Relaxed structures: amorphous SiO2/HfO2 with an oxide layer of 50% Cs and 50% V

Each slab has the added oxide between SiO2 below and HfO2 above. Learned potentials melted, quenched and relaxed it. DFT then relaxed only its middle, for up to 12 steps.

A slab (Cs4Hf24O108Si24V4), relaxed in r2SCAN:
164
Lattice="10.5 0 0 0 10.5 0 0 0 31" pbc="T T F"
O 7.376 3.233 5.338
O 6.539 0.26 5.746
Si 7.037 1.801 6.123
O 9.09 5.178 6.238
O 6.461 5.6 6.292
Si 7.638 4.477 6.378
O 8.537 1.467 6.651
O 10.352 9.984 6.707
O 4.227 7.091 6.751
O 6.605 8.215 6.81
O 0.634 2.072 6.931
O 5.668 2.308 6.862
O 10.481 7.232 6.966
Si 6.073 9.755 6.962
Si 5.798 6.813 7.121
O 4.453 9.65 7.099
Si 9.944 0.983 7.237
O 2.06 8.692 7.233
O 3.15 3.108 7.328
O 0.946 4.693 7.339
Si 10.15 5.696 7.363
Si 0.469 8.68 7.483
Si 3.575 8.362 7.569
Si 1.544 3.213 7.669
O 7.687 3.846 7.877
Si 4.573 2.698 7.988
O 6.627 10.364 8.378
O 5.784 6.479 8.728
O 9.738 0.863 8.838
O 4.537 1.378 8.944
O 5.279 3.87 8.903
O 9.519 5.755 8.856
O 0.088 8.867 9.065
O 3.736 7.984 9.158
O 1.504 2.949 9.256
Si 6.876 3.673 9.261
Si 5.978 0.838 9.51
O 6.968 2.128 9.769
Si 4.788 6.964 9.937
Si 10.278 10.239 9.888
O 7.385 4.795 10.303
Si 8.933 5.315 10.272
Si 0.759 3.577 10.546
O 9.691 3.912 10.518
O 3.935 5.818 10.688
O 1.085 0.205 10.772
O 1.56 4.939 10.795
O 5.877 0.011 10.882
O 9.055 10.018 10.913
O 5.729 7.546 11.118
O 9.158 6.525 11.296
Si 2.958 4.945 11.623
O 0.819 2.61 11.803
O 3.601 3.436 11.778
Si 1.127 1.091 12.166
Si 6.034 0.084 12.494
Si 9.072 10.13 12.527
Si 9.029 7.066 12.827
Si 5.898 7.498 12.751
O 7.623 0.28 12.943
O 2.567 1.205 12.929
O 5.125 1.38 12.931
O 10.36 0.505 13.014
Si 3.776 2.371 13.04
O 2.412 5.552 13.042
O 9.363 8.633 13.071
O 5.644 9.114 13.121
O 7.426 6.979 13.15
O 4.896 6.488 13.473
O 10.152 6.197 13.631
Si 1.102 5.567 14.139
Cs 7.296 3.804 14.175
O 3.869 3.392 14.28
O 0.999 4.033 14.587
Hf 3.851 5.681 15.109
O 1.898 6.509 15.194
Cs 2.976 9.496 15.211
O 0.34 1.369 15.738
O 5.255 1.701 15.726
O 9.424 3.518 15.99
V 0.539 2.94 16.069
O 4.724 7.09 16.095
O 5.198 4.487 16.15
V 4.333 2.89 16.323
O 2.556 2.64 16.457
Cs 7.381 0.244 16.724
O 7.662 5.564 16.703
O 2.89 5.133 17.09
O 10.46 6.117 17.085
Hf 6.07 6.408 17.413
O 4.371 0.012 17.48
V 1.596 6.321 17.552
O 2.049 7.894 17.573
Hf 9.066 4.642 17.739
O 0.543 3.42 17.877
O 7.074 8.016 18.044
O 4.41 2.75 18.104
Cs 0.258 9.931 18.069
O 7.775 3.135 18.242
Hf 2.525 3.625 18.624
V 4.157 0.731 18.886
O 1.622 5.603 19.225
O 2.449 1.503 19.255
O 5.79 6.173 19.4
O 8.679 5.781 19.48
O 8.626 0.638 19.618
O 5.723 1.189 19.663
Hf 7.556 7.539 19.927
Hf 7.597 2.338 20.01
O 4.009 9.886 19.973
O 3.735 4.328 20.163
O 9.254 8.481 20.384
O 9.246 3.206 20.74
O 1.513 3.39 20.835
O 6.783 9.072 21.023
O 6.745 3.857 21.093
Hf 5.29 5.213 21.095
Hf 1.844 1.538 21.218
Hf 8.786 4.958 21.342
Hf 1.939 5.29 21.269
Hf 8.81 10.156 21.286
Hf 5.427 10.47 21.344
O 0.099 0.726 21.711
O 7.147 6.358 21.722
O 7.156 1.033 21.817
O 0.09 5.949 21.78
O 3.616 6.282 21.842
O 3.691 1.187 21.857
O 8.855 5.01 23.447
O 1.853 10.256 23.45
O 5.362 10.257 23.448
O 1.859 5.005 23.453
O 5.353 5.005 23.452
O 8.852 10.258 23.45
O 1.855 2.281 23.65
O 5.358 2.281 23.643
O 8.856 2.286 23.634
O 1.858 7.53 23.645
O 5.356 7.533 23.641
O 8.855 7.533 23.643
Hf 0.103 1.168 23.934
Hf 3.605 1.168 23.933
Hf 7.108 1.165 23.932
Hf 0.105 6.419 23.933
Hf 3.606 6.416 23.937
Hf 7.104 6.417 23.933
Hf 1.855 3.754 25.037
Hf 5.357 3.75 25.035
Hf 8.855 3.752 25.029
Hf 1.856 9.002 25.033
Hf 5.357 9.002 25.033
Hf 8.855 9.003 25.034
O 0.104 5.046 25.404
O 3.605 5.044 25.411
O 7.104 5.043 25.403
O 0.1 10.295 25.405
O 3.606 10.295 25.402
O 7.105 10.294 25.408
O 0.101 2.604 25.46
O 3.607 2.603 25.46
O 7.11 2.601 25.457
O 0.105 7.854 25.459
O 3.607 7.854 25.461
O 7.104 7.852 25.46

A slab (Cs4Hf24O108Si24V4), relaxed in r2SCAN:
164
Lattice="10.5 0 0 0 10.5 0 0 0 30" pbc="T T F"
O 6.931 1.698 5.06
O 6.355 4.455 5.29
O 7.755 9.486 5.284
O 8.863 3.273 5.409
O 6.727 7.056 5.559
O 9.401 7.14 5.647
Si 7.271 3.165 5.704
Si 6.895 0.259 5.862
O 0.881 2.665 5.897
Si 8.002 7.991 5.946
O 5.298 10.439 5.864
O 4.234 6.1 5.974
Si 5.842 5.8 6.105
O 1.516 6.285 6.113
O 3.029 1.208 6.482
Si 10.006 3.238 6.546
O 3.01 3.944 6.504
Si 2.876 5.554 6.698
Si 10.464 6.344 6.653
Si 2.219 2.569 6.816
O 10.113 4.796 6.992
Si 4.367 0.51 7.067
O 7.133 3.147 7.317
O 7.339 0.576 7.42
O 8.03 8.326 7.531
O 6.109 5.636 7.692
O 9.803 2.257 7.865
O 5.075 1.674 7.97
O 4.183 9.731 8.03
O 10.271 7.116 8.077
Si 6.678 1.872 8.187
O 2.779 5.827 8.298
O 1.797 2.549 8.396
Si 8.895 7.682 8.735
Si 0.36 2.28 9.093
Si 4.219 9.109 9.521
O 7.893 6.73 9.58
O 6.996 2.118 9.746
Si 2.649 6.453 9.734
O 3.047 8.02 9.746
O 9.431 8.76 9.841
O 5.612 8.324 9.913
O 0.207 0.95 9.982
O 0.116 3.537 10.105
O 1.175 6.34 10.396
Si 6.738 7.323 10.533
O 3.941 10.322 10.593
O 3.588 5.582 10.736
Si 7.627 2.223 11.222
O 6.128 6.044 11.328
Si 9.195 8.56 11.422
O 8.623 1.006 11.468
Si 10.404 0.741 11.598
O 8.435 3.614 11.564
Si 10.068 3.568 11.619
O 7.571 8.298 11.605
Si 4.689 5.576 11.879
Si 0.639 6.342 11.905
Si 3.119 0.108 11.973
O 1.573 0.378 11.964
O 9.789 7.184 12.032
O 9.933 9.738 12.248
O 6.397 2.135 12.313
O 0.043 2.23 12.429
O 0.25 4.833 12.394
O 4.657 4.1 12.582
O 3.909 1.403 12.69
O 3.392 9.215 12.837
O 1.753 6.993 12.887
Si 5.017 2.569 13.029
O 4.349 6.71 13.01
Si 3.109 7.71 13.388
Cs 6.262 9.871 13.399
O 5.181 2.605 14.659
Cs 1.786 3.513 14.726
O 3.151 7.783 14.975
Cs 9.329 10.343 15.72
Cs 6.289 5.662 15.787
O 9.21 5.917 16.068
O 1.417 6.106 16.241
O 1.663 9.847 16.205
O 6.012 0.18 16.264
Hf 5.318 2.128 16.614
O 3.475 1.147 16.703
Hf 2.247 7.939 16.702
O 0.765 1.737 17.075
V 10.401 6.111 17.121
O 7.163 8.329 17.072
O 7.031 2.974 17.151
V 5.794 9.266 17.198
V 1.998 0.632 17.33
O 0.279 7.983 17.308
O 4.199 8.395 17.321
O 4.224 3.518 17.64
O 0.131 4.607 18.017
O 2.008 9.732 18.734
O 5.519 1.701 18.908
O 2.309 7.112 18.903
O 5.858 9.699 18.884
O 2.262 1.728 19.033
O 9.299 6.982 18.96
O 9.201 9.62 19.034
O 9.263 2.038 19.142
Hf 7.383 2.942 19.119
O 5.825 7.209 19.227
Hf 0.642 3.057 19.255
Hf 0.357 8.466 19.329
V 4.209 3.183 19.372
Hf 7.536 8.235 19.438
Hf 4.145 8.113 19.477
O 8.057 4.614 19.681
O 2.703 4.121 19.762
O 5.468 4.044 19.907
Hf 2.232 0.467 20.611
Hf 5.693 0.511 20.613
Hf 9.2 0.515 20.577
O 0.391 4.572 20.636
Hf 2.122 5.848 20.611
Hf 9.231 5.787 20.627
O 3.978 9.79 20.657
O 7.421 9.848 20.783
O 0.482 9.88 20.818
O 0.541 1.874 21.015
O 3.994 1.885 20.996
O 7.374 1.862 20.952
O 0.505 7.152 20.972
O 3.726 7.004 21.069
O 7.806 7.203 21.085
O 2.22 0.693 22.716
O 5.722 0.693 22.715
O 9.218 0.687 22.713
O 2.214 5.941 22.714
O 5.72 5.944 22.711
O 9.223 5.937 22.712
O 2.22 3.218 22.904
O 5.72 3.219 22.902
O 9.22 3.213 22.908
O 2.22 8.468 22.905
O 5.719 8.47 22.903
O 9.221 8.464 22.904
Hf 0.47 2.099 23.197
Hf 3.969 2.102 23.197
Hf 7.468 2.1 23.198
Hf 0.469 7.348 23.198
Hf 3.968 7.354 23.194
Hf 7.469 7.351 23.192
Hf 2.219 4.685 24.296
Hf 5.72 4.686 24.293
Hf 9.22 4.685 24.296
Hf 2.22 9.935 24.297
Hf 5.721 9.936 24.296
Hf 9.22 9.933 24.296
O 0.467 0.725 24.668
O 3.97 0.727 24.667
O 7.47 0.727 24.672
O 0.471 3.534 24.722
O 3.97 3.537 24.722
O 7.467 3.537 24.722
O 0.467 5.975 24.672
O 3.968 5.977 24.664
O 7.469 5.978 24.664
O 0.47 8.784 24.724
O 3.971 8.785 24.724
O 7.469 8.785 24.719

A slab (Cs4Hf24O108Si24V4), relaxed in r2SCAN:
164
Lattice="10.5 0 0 0 10.5 0 0 0 31" pbc="T T F"
O 0.493 5.216 5.469
O 2.573 7.153 5.657
O 10.473 7.84 5.912
O 10.097 2.412 6.073
Si 1.056 6.641 6.095
O 5.292 7.533 6.177
O 3.752 9.564 6.209
O 7.954 8.522 6.322
Si 0.107 3.94 6.461
O 7.368 5.939 6.537
Si 3.743 7.962 6.509
O 5.491 1.182 6.676
Si 6.806 7.455 6.792
O 10.063 10.273 6.799
O 2.925 1.389 6.948
Si 9.496 8.738 6.864
Si 4.159 0.345 7.101
O 8.011 1.134 7.209
Si 9.605 1.288 7.181
O 1.523 3.655 7.165
O 6.892 3.44 7.329
O 9.396 4.462 7.399
Si 6.64 1.864 7.606
Si 7.82 4.749 7.562
O 1.114 6.364 7.687
Si 2.595 2.684 7.839
O 3.295 7.754 8.073
O 3.906 3.559 8.158
O 6.683 7.696 8.404
O 9.544 8.254 8.425
O 5.128 5.672 8.626
O 4.412 10.347 8.637
O 10.08 1.79 8.675
Si 2.109 6.927 8.819
O 7.615 5.301 9.081
O 6.284 1.548 9.172
O 2.072 2.208 9.275
Si 4.027 4.717 9.279
Si 6.416 6.373 9.289
O 2.71 5.635 9.55
Si 5.275 0.463 9.861
Si 0.589 2.164 9.874
O 1.219 7.819 9.855
Si 10.084 8.037 9.93
O 0.25 3.565 10.637
O 9.431 6.733 10.675
O 6.051 9.833 10.749
O 4.419 4.184 10.758
O 6.136 6.788 10.779
O 4.239 1.185 10.863
O 9.7 9.271 10.904
O 0.675 1.014 10.986
Si 0.775 3.998 12.139
O 2.318 4.482 12.089
Si 9.264 6.426 12.271
Si 3.956 4.285 12.374
Si 6.205 6.563 12.364
Si 6.272 9.626 12.368
Si 4.085 1.246 12.474
Si 9.396 9.389 12.521
Si 0.985 1.083 12.573
O 10.288 5.21 12.655
O 7.726 6.037 12.679
O 7.852 9.909 12.671
O 5.057 5.501 12.794
Cs 2.606 7.634 12.799
O 2.565 0.771 12.864
O 4.353 2.782 12.927
O 5.924 8.101 12.879
O 5.232 0.208 13.043
O 0.617 2.619 13.033
O 9.619 7.836 13.047
O 0.006 10.414 13.147
Cs 7.704 2.541 13.768
O 3.345 4.611 14.281
O 9.002 9.761 15.281
O 2.243 7.842 15.416
O 6.463 0.265 15.634
O 7.566 4.245 15.955
V 3.306 4.565 15.953
O 4.503 6.095 16.232
Cs 9.926 7.144 16.239
V 8.014 0.049 16.318
O 4.555 8.622 16.397
O 2.354 3.158 16.503
O 10.006 4.214 16.524
O 8.594 1.73 16.595
V 3.298 7.503 16.611
O 2.14 5.577 16.818
O 4.718 3.748 16.852
O 3.598 0.565 17.181
V 8.587 3.379 17.238
Hf 6.256 5.267 17.153
O 7.221 6.965 17.256
Hf 5.357 10.241 17.365
O 7.63 9.685 17.744
Hf 0.944 4.053 17.913
Hf 3.761 2.306 17.994
O 2.51 7.858 18.136
O 5.75 1.512 18.351
O 7.382 3.907 18.37
O 9.823 3.035 18.654
O 1.883 2.525 18.904
O 5.717 6 18.998
O 0.433 5.65 19.079
Hf 6.852 7.693 19.13
O 5.366 9.143 19.06
Cs 10.483 9.736 19.28
Hf 2.108 6.788 19.799
O 3.188 5.175 19.873
O 8.607 7.305 19.919
O 4.158 2.601 19.959
O 8.101 1.539 20.243
Hf 6.215 2.192 20.264
O 3.025 0.258 20.587
Hf 9.705 5.943 20.737
Hf 9.668 2.549 20.762
Hf 4.868 5.764 20.813
Hf 2.343 2.217 20.898
O 3.547 7.618 20.854
Hf 4.402 9.5 20.857
O 8.752 4.275 20.989
O 6.067 7.476 21.135
O 5.796 0.51 21.24
O 0.665 1.097 21.157
O 1.005 3.764 21.238
O 5.931 4.079 21.216
O 0.748 7.293 21.176
O 4.669 2.325 22.891
O 9.92 2.32 22.88
O 4.668 5.821 22.891
O 9.918 5.819 22.881
O 4.669 9.321 22.888
O 9.919 9.318 22.884
O 1.95 2.316 23.085
O 7.199 2.318 23.076
O 1.949 5.819 23.086
O 7.196 5.815 23.082
O 1.949 9.318 23.088
O 7.198 9.317 23.075
Hf 0.836 0.567 23.37
Hf 6.084 0.567 23.366
Hf 0.837 4.067 23.366
Hf 6.082 4.065 23.374
Hf 0.835 7.567 23.369
Hf 6.084 7.567 23.368
Hf 3.421 2.317 24.477
Hf 8.672 2.315 24.465
Hf 3.421 5.818 24.478
Hf 8.673 5.814 24.467
Hf 3.423 9.318 24.476
Hf 8.67 9.315 24.466
O 4.719 0.571 24.843
O 9.967 0.57 24.84
O 9.968 4.065 24.837
O 4.721 7.57 24.847
O 9.968 7.564 24.841
O 2.276 0.568 24.902
O 7.525 0.565 24.889
O 2.276 4.068 24.897
O 4.718 4.068 24.852
O 7.526 4.063 24.895
O 2.277 7.568 24.901
O 7.527 7.568 24.89

A slab (Cs4Hf24O108Si24V4), relaxed in r2SCAN:
164
Lattice="10.5 0 0 0 10.5 0 0 0 30" pbc="T T F"
O 1.396 0.926 5.132
O 4.021 1.155 5.174
O 2.792 8.955 5.179
O 6.609 2.054 5.327
O 0.823 3.657 5.437
Si 2.76 0.124 5.592
O 9.337 1.757 5.579
O 4.261 6.503 5.629
O 4.731 3.863 5.702
Si 0.438 2.083 5.822
Si 5.057 2.26 5.86
O 1.676 6.366 6.026
Si 2.963 7.455 6.01
O 9.622 5.495 6.239
Si 7.914 2.068 6.332
Si 0.707 5.04 6.376
Si 5.08 5.308 6.427
O 6.716 5.609 6.44
O 8.079 3.522 7.037
Si 8.201 5.135 7.009
O 2.84 0.066 7.211
O 0.707 1.94 7.404
O 7.493 1.018 7.523
O 5.08 1.998 7.473
O 3.342 8.028 7.487
O 5.368 9.921 7.786
O 1.086 4.467 7.888
O 4.499 5.243 7.956
Si 3.788 9.513 7.98
Si 6.01 0.874 8.202
O 8.447 5.785 8.466
Si 0.792 3.009 8.607
Si 4.159 5.973 9.357
O 2.011 2.447 9.55
O 9.914 3.041 9.45
O 2.63 6.469 9.456
O 3.385 9.607 9.518
O 0.077 6.541 9.747
O 5.897 1.019 9.771
Si 9.012 6.196 9.923
O 5.095 7.224 9.883
O 7.233 2.99 10.078
Si 8.739 3.285 10.547
O 4.306 4.822 10.476
Si 1.457 6.752 10.506
O 8.34 7.538 10.502
O 8.864 4.891 10.924
Si 2.66 1.978 10.966
Si 5.968 2.236 10.958
O 1.557 8.314 11.035
Si 2.793 9.39 10.967
O 4.248 2.161 11.118
Si 5.25 7.735 11.441
O 2.34 0.395 11.456
O 1.557 5.681 11.729
O 8.675 10.048 11.719
O 9.036 2.266 11.821
O 6.482 8.678 11.799
Si 8.115 8.468 11.854
O 3.948 8.66 11.878
O 1.877 2.948 12.037
Si 4.897 4.823 11.986
O 6.637 1.253 12.131
O 5.969 3.654 12.077
O 5.393 6.356 12.327
Si 8.198 0.957 12.379
Si 2.075 4.441 12.633
O 3.643 4.596 13.004
O 8.694 7.796 13.143
O 8.404 0.809 14.01
O 1.266 4.542 14.037
Cs 8.77 5.089 14.043
Cs 0.401 9.363 13.975
Cs 4.625 0.92 14.111
Si 8.331 1.625 15.424
O 7.022 2.597 15.483
O 9.763 2.346 15.638
V 2.189 4.437 15.578
O 3.042 2.921 15.678
O 3.172 5.681 15.801
Cs 5.971 6.989 16.148
O 0.051 7.607 16.259
O 8.059 0.762 16.814
O 1.115 4.31 16.936
O 8.316 8.651 17.312
O 4.936 1.113 17.433
Hf 6.553 2.55 17.489
Hf 10.304 2.847 17.511
O 1.436 1.473 17.576
Hf 3.357 2.36 17.615
O 4.914 3.753 17.563
V 9.746 7.645 17.649
O 8.398 3.465 17.746
O 8.895 6.162 17.865
O 4.243 8.834 17.987
Hf 8.374 10.195 18.589
O 0.671 6.604 18.724
O 10.183 9.25 18.764
O 9.893 1.357 19.042
O 3.284 6.222 19.013
O 6.374 6.158 19.042
O 6.818 1.142 19.073
Hf 1.189 0.111 19.165
O 2.862 3.695 19.184
V 3.491 7.965 19.244
O 3.214 0.924 19.298
O 10.401 4.127 19.309
Hf 5.161 10.346 19.32
O 6.585 3.676 19.367
Hf 8.229 4.942 19.386
V 1.39 5.332 19.484
O 2.083 8.805 19.524
Hf 4.804 4.766 19.558
O 6.908 9.135 19.606
O 4.581 8.518 20.458
Hf 6.499 7.307 20.731
Hf 6.772 2.22 20.89
Hf 2.99 2.302 20.892
Hf 10.077 2.402 20.907
O 4.77 3.261 20.935
O 1.222 0.737 21.032
O 8.421 3.514 20.962
O 1.419 5.806 21.024
O 8.173 6.224 20.975
O 5.108 0.71 21.12
O 8.384 0.921 21.225
O 5.065 5.941 21.203
O 1.347 3.241 21.261
O 3.133 1.933 22.884
O 6.622 1.933 22.884
O 10.123 1.933 22.882
O 3.131 7.182 22.883
O 6.625 7.183 22.883
O 10.127 7.184 22.881
O 3.129 4.652 23.073
O 6.631 4.653 23.075
O 10.127 4.653 23.071
O 3.126 9.903 23.082
O 6.621 9.902 23.083
O 10.123 9.904 23.085
Hf 1.375 0.515 23.366
Hf 4.874 0.52 23.371
Hf 8.371 0.516 23.368
Hf 1.379 5.767 23.36
Hf 4.879 5.77 23.36
Hf 8.378 5.768 23.361
Hf 3.127 3.181 24.466
Hf 6.627 3.182 24.468
Hf 10.125 3.18 24.465
Hf 3.125 8.428 24.471
Hf 6.621 8.427 24.472
Hf 10.123 8.427 24.471
O 1.375 1.881 24.838
O 4.875 1.885 24.847
O 8.372 1.882 24.841
O 1.375 7.128 24.837
O 4.876 7.13 24.841
O 8.375 7.13 24.839
O 1.376 4.323 24.884
O 4.878 4.327 24.886
O 8.38 4.325 24.89
O 1.375 9.571 24.894
O 4.872 9.574 24.9
O 8.371 9.571 24.895

A slab (Cs4Hf24O108Si24V4), relaxed in r2SCAN:
164
Lattice="10.5 0 0 0 10.5 0 0 0 30" pbc="T T F"
O 1.267 0.123 5.118
O 0.49 7.967 5.222
O 6.557 0.323 5.312
O 2.345 2.781 5.29
O 3.813 0.568 5.43
O 9.202 10.196 5.359
O 9.549 5.747 5.611
Si 2.338 1.19 5.747
O 5.148 8.707 5.719
Si 0.176 9.542 5.69
O 1.743 5.409 5.775
O 7.135 4.186 5.936
O 4.388 4.452 6.003
Si 0.481 6.482 6.008
O 7.004 6.656 6.031
Si 5.132 10.328 5.975
Si 2.765 4.144 6.145
Si 7.849 10.387 6.243
Si 8.097 5.47 6.311
Si 6.256 7.944 6.65
Si 5.749 4.013 6.826
O 7.51 8.94 6.914
O 1.971 1.234 7.331
O 0.181 9.492 7.304
O 5.652 2.505 7.38
O 7.8 0.941 7.505
O 5.297 0.058 7.601
O 0.517 6.892 7.582
O 2.685 3.723 7.715
O 8.501 5.274 7.887
O 5.387 7.601 7.981
Si 6.307 1.23 8.152
O 5.978 4.854 8.217
Si 0.326 8.301 8.372
Si 2.272 2.344 8.46
Si 7.349 5.2 9.024
O 9.35 8.184 9.052
O 3.513 1.858 9.405
O 0.962 2.344 9.435
O 3.562 8.496 9.414
Si 5.021 7.865 9.492
O 1.154 8.947 9.559
O 6.469 1.367 9.761
O 7.447 6.619 9.805
O 7.647 4.145 10.207
O 5.998 8.956 10.181
Si 8.766 7.434 10.32
O 4.909 6.523 10.407
Si 2.455 8.953 10.464
O 9.914 6.458 10.901
Si 3.363 1.401 10.96
Si 0.74 2.458 11.064
O 2.856 10.375 11.089
O 0.341 4.009 11.261
Si 6.328 1.391 11.39
O 8.222 8.395 11.507
O 2.191 7.881 11.615
Si 6.693 8.92 11.645
O 4.756 1.626 11.733
O 2.275 2.361 11.66
O 10.29 1.417 11.826
Si 7.46 4.178 11.826
Si 10.262 5.304 11.972
Si 5.174 6.367 11.999
O 7.124 2.612 12.132
O 6.738 10.478 12.098
O 6.187 5.114 12.284
O 5.832 7.799 12.508
O 8.783 4.824 12.572
O 3.711 6.018 12.641
O 0.976 5.913 12.921
Si 2.319 6.891 12.858
V 10.245 1.05 13.73
O 1.331 1.137 14.108
O 2.545 7.78 14.172
Cs 3.117 3.481 14.309
O 9.561 2.364 14.361
O 9.617 10.149 14.778
O 4.356 6.113 15.495
O 7.054 9.72 15.655
Cs 8.055 5.733 15.835
V 3.183 7.192 15.755
V 8.563 9.752 16.227
O 1.726 6.379 16.287
Cs 5.856 1.607 16.736
O 0.116 4.238 16.87
O 3.649 8.338 16.902
Cs 1.052 1.248 16.991
O 8.808 8.299 17.183
O 8.685 0.586 17.339
O 2.835 4.027 17.289
V 1.462 4.999 17.376
O 1.612 5.516 19.047
O 6.138 7.944 18.964
Hf 4.122 8.248 18.975
O 4.96 10.167 19.006
O 4.608 2.588 19.235
O 7.319 2.67 19.168
O 9.86 2.731 19.232
O 7.18 5.762 19.21
O 9.616 6.038 19.184
O 4.166 6.182 19.23
Hf 8.266 7.662 19.208
O 2.44 9.63 19.305
Hf 8.601 1.046 19.429
O 2.139 2.473 19.365
O 7.896 9.677 19.469
Hf 3.4 4.283 19.583
Hf 8.632 4.331 19.722
Hf 3.532 0.912 19.833
O 10.1 8.113 20.341
O 10.281 0.614 20.454
Hf 0.592 6.206 20.726
Hf 5.807 6.313 20.651
Hf 6.207 9.613 20.698
Hf 0.746 2.592 20.771
Hf 6.025 2.661 20.798
Hf 1.019 9.468 20.797
O 4.92 4.434 20.927
O 4.733 8.144 20.96
O 10.138 4.398 21.104
O 4.925 0.88 21.216
O 7.449 0.975 21.175
O 2.178 4.306 21.209
O 1.978 7.691 21.224
O 7.38 7.75 21.19
O 2.127 0.823 21.314
O 7.438 4.205 21.301
O 0.974 2.58 22.889
O 6.22 2.586 22.894
O 0.965 6.084 22.892
O 6.217 6.08 22.879
O 0.967 9.575 22.894
O 6.22 9.576 22.887
O 3.498 2.579 23.087
O 8.746 2.583 23.082
O 3.491 6.08 23.081
O 8.745 6.083 23.091
O 3.495 9.578 23.082
O 8.746 9.584 23.095
Hf 2.383 0.829 23.373
Hf 7.633 0.833 23.378
Hf 2.381 4.329 23.372
Hf 7.63 4.333 23.372
Hf 2.377 7.83 23.376
Hf 7.633 7.832 23.372
Hf 4.966 2.58 24.477
Hf 10.217 2.582 24.471
Hf 4.968 6.079 24.464
Hf 10.216 6.081 24.48
Hf 4.966 9.577 24.47
Hf 10.218 9.581 24.481
O 1.011 0.831 24.844
O 6.259 0.829 24.845
O 1.01 4.333 24.844
O 6.26 4.336 24.844
O 6.259 7.826 24.84
O 3.82 0.828 24.9
O 9.071 0.838 24.906
O 3.819 4.331 24.898
O 9.069 4.33 24.901
O 1.01 7.832 24.854
O 3.819 7.829 24.896
O 9.068 7.832 24.906

A slab (Cs4Hf24O108Si24V4), relaxed in r2SCAN:
164
Lattice="10.5 0 0 0 10.5 0 0 0 31" pbc="T T F"
O 7.506 3.908 5.5
O 5.923 6.235 5.689
O 10.264 2.8 5.777
Si 8.931 3.667 6.286
O 4.933 3.802 6.333
Si 6.281 4.722 6.261
O 3.517 6.931 6.318
O 5.306 8.948 6.331
O 1.143 0.468 6.407
O 2.437 2.69 6.413
O 4.754 1.205 6.625
O 9.44 5.187 6.596
Si 5.055 7.336 6.555
Si 0.943 2.064 6.692
O 1.452 8.335 6.813
Si 3.985 2.627 6.962
O 1.377 5.684 7.138
Si 2.263 7.018 7.321
Si 4.836 10.209 7.29
Si 1.723 9.815 7.392
O 8.547 2.899 7.669
O 3.308 9.922 7.717
O 6.855 5.044 7.75
Si 10.419 5.594 7.817
O 5.298 7.05 8.142
O 0.447 2.175 8.262
O 3.798 2.827 8.566
O 10.167 6.987 8.593
O 5.816 10.239 8.596
Si 6.586 6.3 8.734
Si 9.658 3 8.847
O 7.691 7.498 8.799
O 1.031 9.946 8.814
O 2.628 7.058 8.902
O 10.247 4.505 8.999
Si 9.073 7.53 9.645
O 6.077 2.222 9.763
Si 5.769 0.603 9.967
Si 4.455 2.565 10.022
O 8.984 2.58 10.247
O 6.541 5.56 10.175
O 9.613 8.935 10.188
Si 0.644 9.49 10.3
O 4.226 0.961 10.468
Si 2.711 7.161 10.494
O 4.27 7.459 10.931
O 1.678 8.377 10.901
O 4.042 3.708 11.041
O 8.846 6.606 10.961
O 6.718 10.348 11.052
O 2.319 5.76 11.189
O 0.52 0.249 11.317
Si 7.529 5.804 11.44
Si 8.566 2.891 11.784
O 8.117 4.423 12.074
Si 3.16 4.649 12.113
Si 4.977 7.014 12.336
O 7.322 2.011 12.353
O 6.607 6.74 12.403
Si 7.272 0.396 12.483
O 9.863 2.324 12.625
Si 10.283 0.739 12.664
O 4.312 5.637 12.842
O 8.82 10.442 12.828
O 2.332 3.849 13.14
O 4.703 8.289 13.282
O 6.224 10.439 13.639
O 3.519 0.172 13.9
O 0.772 0.429 13.909
Si 4.821 9.69 14.05
Si 2.133 0.224 14.814
Cs 0.376 3.923 15.058
Cs 9.39 8.756 15.41
O 2.078 9.199 15.47
O 4.917 9.269 15.619
O 2.162 1.258 16.031
Cs 5.346 5.173 16.143
O 8.232 6.426 16.469
O 8.86 1.176 16.607
V 3.451 8.749 16.552
O 3.443 7.184 16.881
Cs 5.811 1.303 16.953
O 10.451 5.422 17.738
O 0.502 2.968 17.881
V 8.701 5.76 17.881
O 3.522 9.681 17.948
O 3.535 2.789 18.041
O 7.662 4.37 18.029
O 7.818 9.71 17.997
V 8.974 0.513 18.084
Hf 1.993 1.59 18.072
O 0.219 10.471 18.159
V 0.545 4.252 19.069
O 8.488 6.905 19.195
O 8.474 1.771 19.262
O 1.937 5.28 19.469
O 5.541 7.789 19.643
O 5.623 2.501 19.691
O 5.539 4.974 19.735
O 2.17 8.064 19.743
O 5.638 10.3 19.733
O 2.184 0.312 19.765
O 1.83 2.912 19.878
Hf 3.881 3.657 19.923
O 9.508 4.451 19.886
Hf 7.242 3.66 19.952
Hf 7.241 8.966 19.974
Hf 0.604 9.334 19.968
Hf 3.945 9.038 20.085
O 9.134 9.857 20.104
O 0.11 7.585 20.987
Hf 9.153 6.22 21.24
Hf 5.586 6.4 21.193
Hf 2.028 6.46 21.215
Hf 5.574 1.124 21.274
Hf 8.975 1.081 21.3
Hf 1.857 1.499 21.424
O 3.809 2.293 21.41
O 7.407 7.5 21.412
O 0.028 2.241 21.489
O 7.365 2.293 21.52
O 3.86 7.517 21.492
O 3.688 5.015 21.583
O 7.383 4.963 21.576
O 3.944 10.223 21.729
O 7.229 10.224 21.712
O 0.561 10.262 21.728
O 0.418 5.217 21.802
O 2.088 0.909 23.381
O 5.589 0.913 23.381
O 9.09 0.908 23.383
O 2.087 6.157 23.365
O 5.585 6.161 23.365
O 9.091 6.157 23.369
O 2.088 3.627 23.566
O 5.59 3.632 23.568
O 9.092 3.628 23.564
O 2.088 8.882 23.573
O 5.59 8.886 23.576
O 9.088 8.882 23.572
Hf 0.341 4.744 23.847
Hf 3.838 4.744 23.847
Hf 7.342 4.744 23.845
Hf 0.339 9.996 23.864
Hf 3.839 9.996 23.863
Hf 7.34 9.998 23.866
Hf 2.089 2.159 24.964
Hf 5.59 2.162 24.963
Hf 9.091 2.162 24.963
Hf 2.087 7.403 24.954
Hf 5.588 7.404 24.954
Hf 9.088 7.405 24.956
O 0.342 0.863 25.34
O 3.84 0.862 25.339
O 7.34 0.864 25.34
O 0.342 6.108 25.324
O 3.837 6.107 25.322
O 7.337 6.109 25.318
O 0.339 3.306 25.382
O 3.838 3.305 25.38
O 7.342 3.307 25.378
O 0.337 8.55 25.386
O 3.837 8.548 25.384
O 7.339 8.55 25.387
